Relaxed crystal structures

Ba2RuO3 (Immm), relaxed in r2SCAN+rVV10:
{"group": "Immm", "cell": {"a": 3.856, "b": 3.989, "c": 13.5}, "sites": [["Ba", "4i", 0, 0, 0.352], ["Ru", "2a", 0, 0, 0], ["O", "2b", 0, 0.5, 0.5], ["O", "4i", 0, 0, 0.1557]]}

BaCoO2 (P3121), relaxed in r2SCAN+rVV10:
{"group": "P3_121", "cell": {"a": 5.81, "c": 6.698}, "sites": [["Ba", "3a", 0.346, 0, "1/3"], ["Co", "3b", 0.4102, 0, "5/6"], ["O", "6c", 0.1306, 0.6995, 0.9624]]}

Ba3V2O7 (I4/mmm), relaxed in r2SCAN+rVV10:
{"group": "I4/mmm", "cell": {"a": 3.946, "c": 20.973}, "sites": [["Ba", "2a", 0, 0, 0], ["Ba", "4e", 0, 0, 0.183], ["V", "4e", 0, 0, 0.4067], ["O", "2b", 0, 0, 0.5], ["O", "4e", 0, 0, 0.3153], ["O", "8g", 0, 0.5, 0.0936]]}

Ba3Fe2O6 (I4/mmm), relaxed in r2SCAN+rVV10:
{"group": "I4/mmm", "cell": {"a": 3.973, "c": 21.369}, "sites": [["Ba", "2a", 0, 0, 0], ["Ba", "4e", 0, 0, 0.1809], ["Fe", "4e", 0, 0, 0.3966], ["O", "4e", 0, 0, 0.3084], ["O", "8g", 0, 0.5, 0.0872]]}

Ba3NiO4 (R-3c), relaxed in r2SCAN+rVV10:
{"group": "R-3c", "cell": {"a": 7.795, "c": 16.549}, "sites": [["Ba", "18e", 0.4161, 0, 0.25], ["Ni", "6a", 0, 0, 0.25], ["O", "6b", 0, 0, 0], ["O", "18e", 0.7674, 0, 0.25]]}

BaMn2O4 (P21/m), relaxed in r2SCAN+rVV10:
{"group": "P2_1/m", "cell": {"a": 5.648, "b": 4.6, "c": 7.484, "beta": 100.88}, "sites": [["Ba", "2e", 0.226, 0.25, 0.409], ["Mn", "2e", 0.3486, 0.25, 0.8844], ["Mn", "2e", 0.8453, 0.25, 0.8959], ["O", "2e", 0.044, 0.25, 0.7106], ["O", "2e", 0.1437, 0.25, 0.0626], ["O", "2e", 0.5599, 0.25, 0.7093], ["O", "2e", 0.6382, 0.25, 0.067]]}

BaMn2O4 (Pbcm), relaxed in r2SCAN+rVV10:
{"group": "Pbcm", "cell": {"a": 3.474, "b": 10.489, "c": 9.966}, "sites": [["Ba", "4d", 0.6882, 0.3412, 0.25], ["Mn", "8e", 0.2089, 0.1003, 0.0693], ["O", "4c", 0.4482, 0.25, 0], ["O", "4d", 0.2092, 0.1524, 0.25], ["O", "8e", 0.2136, 0.484, 0.0977]]}
